Relaxed surfaces of CdGa2SiAs4 (I-42m)

Miller indices refer to the conventional cell with roughly a = 5.8 Å, c = 11.1 Å. A slab's termination, or an adsorbate's site, needn't be the most stable one. Unless it was free, the lattice is the bulk crystal's, which may come from another functional.

A (110) slab (12 As, 3 Cd, 6 Ga and 3 Si atoms), relaxed in r2SCAN+rVV10 with the first 8 atoms held:
24
Lattice="6.9019 0 0 -2.0963 6.5758 0 0 0 24.712" pbc="T T F"
As 3.542 2.455 11.262
Ga 3.451 0 11.414
Ga -1.048 3.288 11.414
As -0.957 5.743 11.565
Si 0 0 13.45
As -0.028 2.355 13.45
Cd 2.403 3.288 13.45
As 2.554 5.887 13.45
As -1.008 5.78 6.79
As 3.388 2.568 7.319
Ga 3.06 0.124 7.789
Ga 5.617 3.623 7.789
Cd -1.964 6.479 9.202
Si 2.403 3.288 9.344
As 0.161 2.534 9.41
As 2.44 5.653 9.41
As -0.944 5.734 15.316
Ga -1.017 3.285 15.522
Ga 1.367 6.547 15.522
As 3.558 2.444 15.699
Si 2.045 3.55 17.033
Cd 6.584 0.232 17.161
As 0.007 2.765 17.706
As 2.173 5.729 17.706

A (102) slab (24 As, 6 Cd, 12 Ga and 6 Si atoms), relaxed in r2SCAN+rVV10:
48
Lattice="5.7591 0 0 0 16.0274 0 0 0 24.567" pbc="T T F"
As 1.693 7.902 6.82
As 1.15 3.993 6.926
As 1.429 11.669 7.206
As 1.235 15.621 7.168
Cd 2.518 1.863 7.578
Ga 2.531 5.773 7.714
Si 2.584 9.751 7.806
Ga 2.582 13.744 7.862
Cd 0.15 7.739 9.029
Ga 0.175 3.705 9.145
Si 0.102 15.769 9.206
As 4.509 1.679 9.285
As 4.353 5.64 9.347
As 4.309 9.797 9.332
Ga 0.044 11.743 9.277
As 4.518 13.811 9.273
As 1.65 3.735 11.155
As 1.388 15.81 11.208
Ga 2.999 1.66 11.257
Si 2.987 5.682 11.284
As 1.612 7.607 11.256
As 1.414 11.58 11.327
Ga 2.948 9.659 11.409
Cd 2.934 13.713 11.373
Cd 0.054 3.592 13.194
As 4.294 5.725 13.24
Ga 0.069 7.646 13.158
As 4.492 9.698 13.311
Si 0.107 11.623 13.283
Ga 0.12 15.645 13.31
As 4.268 1.495 13.359
As 4.53 13.57 13.412
As 1.429 7.508 15.235
As 1.474 11.665 15.22
As 1.639 3.494 15.294
Ga 2.924 5.562 15.29
As 1.629 15.626 15.282
Si 2.982 1.536 15.361
Ga 3.054 13.6 15.422
Cd 3.03 9.566 15.538
Ga 5.461 3.561 16.705
Si 5.463 7.554 16.761
Ga 5.41 11.532 16.853
Cd 5.398 15.442 16.989
As 4.115 1.684 17.399
As 4.309 5.636 17.361
As 4.03 13.312 17.641
As 4.573 9.403 17.747

A (103) slab (32 As, 8 Cd, 16 Ga and 8 Si atoms), relaxed in r2SCAN+rVV10 with the first 22 atoms held:
64
Lattice="10.6757 0 0 3.1068 11.0913 0 0 0 26.8673" pbc="T T F"
As 4.246 0.417 11.525
As 5.8 5.963 11.525
Cd 7.371 3.916 11.873
Cd 8.924 9.462 11.873
As 9.776 4.849 12.221
As 11.33 10.394 12.221
Ga 11.155 2.856 12.653
Ga 12.709 8.402 12.653
As 2.808 3.588 12.97
As 4.362 9.134 12.97
Si 4.264 1.796 13.434
Si 5.817 7.342 13.434
As 6.439 2.571 13.897
As 7.992 8.117 13.897
Ga 8.048 0.736 14.214
Ga 9.602 6.282 14.214
As 10.262 1.722 14.647
As 11.815 7.268 14.647
Cd 2.711 5.222 14.995
Cd 4.264 10.767 14.995
As 3.563 0.608 15.342
As 5.116 6.154 15.342
As 5.089 0.207 7.544
As 6.06 5.156 7.841
Si 2.86 0.079 8.073
As 10.458 4.694 8.201
As 11.918 10.448 8.185
Ga 9.661 9.605 8.519
Cd 1.446 2.554 8.593
Ga 8.123 4.021 8.563
As 4.12 3.857 8.899
Cd 2.73 8.553 9.044
As 5.3 9.139 9.031
Ga 6.586 7.002 9.452
Ga 5.104 1.711 9.561
As 8.942 7.711 9.82
As 7.465 2.187 9.945
Si 10.497 5.923 10.225
Si 8.958 0.425 10.278
As 0.44 1.293 10.746
As 1.986 6.759 10.746
Ga 3.638 4.925 11.054
Ga 5.116 10.532 11.119
Ga 8.109 9.708 15.747
Ga 6.414 4.148 15.799
As 8.754 4.891 16.124
As 10.425 10.457 16.145
Si 10.102 3.012 16.623
Si 11.879 8.614 16.609
As 1.64 3.781 16.939
As 3.438 9.308 17.033
Ga 3.443 2.175 17.287
Ga 5.051 7.441 17.42
Cd 9.184 6.789 17.849
As 7.243 8.606 17.845
As 5.435 3.454 17.931
Cd 6.948 0.994 18.261
Ga 2.23 5.668 18.288
Ga 0.468 0.218 18.367
As 9.463 1.969 18.644
As 11.469 7.59 18.703
Si 7.588 10.727 18.777
As 4.551 5.565 19.024
As 2.64 0.904 19.307

A (001) slab (12 As, 3 Cd, 6 Ga and 3 Si atoms), relaxed in r2SCAN+rVV10:
24
Lattice="5.7591 0 0 0 5.7591 0 0 0 31.0974" pbc="T T F"
As 3.966 1.447 8.417
Ga 0 2.88 8.402
As 1.793 4.312 8.417
Cd 0 0 9.863
Si 2.88 2.88 9.996
As 1.528 1.532 11.383
As 4.231 4.227 11.383
Ga 2.88 0 12.758
Ga 0 2.88 12.764
As 4.422 1.335 14.137
As 1.337 4.424 14.137
Si 0 0 15.549
Cd 2.88 2.88 15.549
As 1.337 1.335 16.96
As 4.422 4.424 16.96
Ga 2.88 0 18.339
Ga 0 2.88 18.334
As 4.231 1.532 19.715
As 1.528 4.227 19.715
Si 2.88 2.88 21.101
Cd 0 0 21.234
As 1.793 1.447 22.68
Ga 0 2.88 22.696
As 3.966 4.312 22.68
